Relaxed surfaces of PbGeCu2S4 (P3121)

Miller indices refer to the conventional cell with roughly a = 6.1 Å, c = 15.3 Å. A slab's termination, or an adsorbate's site, needn't be the most stable one. Unless it was free, the lattice is the bulk crystal's, which may come from another functional.

A (0001) slab (12 Cu, 6 Ge, 6 Pb and 24 S atoms), relaxed in r2SCAN+rVV10 with the first 22 atoms held:
48
Lattice="6.0901 0 0 0 10.5483 0 0 0 29.6155" pbc="T T F"
S 4.738 2.65 11.487
S 1.693 7.924 11.487
Pb 3.32 0 12.275
Pb 0.275 5.274 12.275
S 1.693 2.625 13.064
S 4.738 7.899 13.064
Cu 3.851 3.005 13.622
Cu 0.806 8.279 13.622
S 4.744 1.236 14.821
Ge 0.871 1.509 14.808
S 4.789 4.726 14.795
S 1.699 6.51 14.821
Ge 3.916 6.783 14.808
S 1.744 10 14.795
Cu 0.677 4.838 15.994
Cu 3.722 10.112 15.994
S 1.426 2.779 16.552
S 4.471 8.053 16.552
Pb 4.43 2.875 17.34
Pb 1.385 8.149 17.34
S 2.971 0.154 18.129
S 6.016 5.428 18.129
Pb 4.202 7.432 7.68
S 4.551 2.549 7.914
S 1.454 7.759 7.923
Cu 3.909 0.716 8.974
Cu 0.871 5.916 9.029
Ge 3.888 3.632 9.638
S 4.774 9.291 9.61
S 1.768 0.552 9.716
Ge 0.957 9.05 9.705
S 4.781 5.793 9.76
S 1.722 4.069 9.87
Cu 0.792 2.228 10.883
Cu 3.864 7.549 10.952
Cu 1.53 1.814 18.651
Cu 4.596 7.095 18.725
S 5.664 1.768 19.838
S 2.624 3.532 19.875
Ge 1.242 5.371 19.948
S 2.639 7.096 19.885
S 5.699 8.77 19.859
Ge 4.3 10.466 19.921
Cu 4.718 3.774 20.555
Cu 1.673 9.022 20.632
S 6.087 5.065 21.726
S 2.967 10.495 21.688
Pb 1.316 2.273 21.92

A (01-12) slab (18 Cu, 9 Ge, 9 Pb and 36 S atoms), relaxed in r2SCAN+rVV10 with the first 24 atoms held:
72
Lattice="6.0901 0 0 0 18.4979 0 0 0 26.8162" pbc="T T F"
S 1.699 3.702 11.543
Cu 3.722 11.399 11.646
S 4.738 5.937 11.681
Ge 3.916 3.868 11.759
S 2.648 16.317 11.95
Cu 0.806 5.695 12.312
S 1.744 10.478 12.421
S 6.016 0.367 12.54
Pb 1.385 13.625 12.491
Cu 4.607 15.325 12.579
S 4.471 13.032 13.019
Pb 3.32 8.096 13.408
Ge 1.303 17.345 13.408
S 4.471 3.159 13.797
Cu 4.607 0.866 14.238
Pb 1.385 2.566 14.326
S 6.016 15.824 14.276
S 1.744 5.713 14.395
Cu 0.806 10.496 14.504
S 2.648 18.372 14.866
S 4.738 10.254 15.135
Ge 3.916 12.323 15.057
Cu 3.722 4.792 15.17
S 1.699 12.489 15.274
S 4.963 0.845 7.194
S 1.785 3.197 7.287
S 5.504 13.065 7.506
S 4.467 6.898 7.833
Cu 5.974 8.372 8.05
Ge 0.734 1.512 8.072
Cu 3.673 2.432 8.1
S 3.066 15.856 8.14
Pb 4.217 10.632 8.377
S 1.25 9.95 8.633
Cu 1.073 12.305 8.714
Ge 4.336 14.26 8.956
Pb 0.178 5.302 9.117
S 1.604 0.07 9.471
Pb 4.437 17.814 9.653
S 2.91 12.722 9.88
Cu 1.631 16.079 9.889
S 4.79 2.773 10.023
Cu 3.964 7.424 9.967
S 5.705 15.188 10.488
Cu 0.603 1.704 10.692
S 1.769 7.271 10.84
Ge 0.855 9.288 10.765
S 4.724 9.429 10.999
S 4.724 6.763 15.817
S 1.769 8.92 15.976
Ge 0.855 6.904 16.051
Cu 0.603 14.487 16.124
S 5.705 1.004 16.328
Cu 3.964 8.767 16.849
S 4.79 13.418 16.794
Cu 1.631 0.112 16.928
S 2.91 3.469 16.936
Pb 4.437 16.875 17.163
S 1.604 16.122 17.345
Pb 0.178 10.89 17.699
Ge 4.336 1.932 17.861
Cu 1.073 3.887 18.103
S 1.25 6.241 18.183
Pb 4.217 5.559 18.439
S 3.066 0.335 18.676
Cu 3.673 13.759 18.716
Ge 0.734 14.679 18.745
Cu 5.974 7.819 18.767
S 4.467 9.293 18.983
S 5.504 3.126 19.31
S 1.785 12.995 19.53
S 4.963 15.346 19.622

A (0001) slab (24 Cu, 12 Ge, 12 Pb and 48 S atoms), relaxed in r2SCAN+rVV10 with the first 54 atoms held:
96
Lattice="6.0901 0 0 0 10.5483 0 0 0 44.8111" pbc="T T F"
S 4.744 1.236 14.821
Ge 0.871 1.509 14.808
S 4.789 4.726 14.795
S 1.699 6.51 14.821
Ge 3.916 6.783 14.808
S 1.744 10 14.795
Cu 0.677 4.838 15.994
Cu 3.722 10.112 15.994
S 1.426 2.779 16.552
S 4.471 8.053 16.552
Pb 4.43 2.875 17.34
Pb 1.385 8.149 17.34
S 2.971 0.154 18.129
S 6.016 5.428 18.129
Cu 1.562 1.833 18.687
Cu 4.607 7.107 18.687
Ge 4.348 0 19.873
S 5.693 1.784 19.86
S 2.648 3.49 19.886
Ge 1.303 5.274 19.873
S 2.648 7.058 19.86
S 5.693 8.764 19.886
Cu 4.607 3.441 21.059
Cu 1.562 8.715 21.059
S 6.016 5.12 21.617
S 2.971 10.394 21.617
Pb 1.385 2.399 22.406
Pb 4.43 7.673 22.406
S 4.471 2.496 23.194
S 1.426 7.77 23.194
Cu 3.722 0.436 23.752
Cu 0.677 5.71 23.752
Ge 3.916 3.765 24.938
S 1.699 4.038 24.925
Ge 0.871 9.04 24.938
S 4.744 9.312 24.925
S 1.744 0.548 24.951
S 4.789 5.822 24.951
Cu 0.806 2.269 26.124
Cu 3.851 7.543 26.124
S 4.738 2.65 26.682
S 1.693 7.924 26.682
Pb 3.32 0 27.471
Pb 0.275 5.274 27.471
S 1.693 2.625 28.259
S 4.738 7.899 28.259
Cu 3.851 3.005 28.818
Cu 0.806 8.279 28.818
S 4.744 1.236 30.016
Ge 0.871 1.509 30.003
S 4.789 4.726 29.991
S 1.699 6.51 30.016
Ge 3.916 6.783 30.003
S 1.744 10 29.991
Pb 4.236 7.435 7.694
S 4.597 2.615 7.904
S 1.477 7.777 7.898
Cu 3.961 0.77 8.95
Cu 0.888 5.968 9.057
S 1.802 0.58 9.627
Ge 3.934 3.709 9.621
S 4.796 9.33 9.59
Ge 0.976 9.085 9.661
S 4.82 5.848 9.809
S 1.76 4.109 9.859
Cu 0.791 2.232 10.747
Cu 3.892 7.611 10.976
S 1.701 7.962 11.446
S 4.777 2.702 11.456
Pb 0.396 5.063 12.34
Pb 3.228 10.527 12.284
S 1.711 2.559 13.033
S 4.726 7.962 13.096
Cu 3.87 2.992 13.584
Cu 0.812 8.261 13.599
Cu 3.708 10.075 31.197
Cu 0.652 4.894 31.257
S 1.417 2.812 31.73
S 4.465 8.023 31.765
Pb 4.303 2.843 32.36
Pb 1.331 8.096 32.652
S 3.025 0.201 33.331
S 6.012 5.431 33.414
Cu 1.578 1.861 33.838
Cu 4.608 7.122 33.979
S 5.701 1.824 34.991
S 2.651 3.559 35.094
S 2.657 7.131 35.14
S 5.72 8.811 35.097
Ge 4.351 10.54 35.125
Ge 1.276 5.388 35.206
Cu 4.765 3.808 35.719
Cu 1.7 9.078 35.859
S 3.011 0.004 36.886
S 0.011 5.084 36.966
Pb 1.305 2.295 37.116
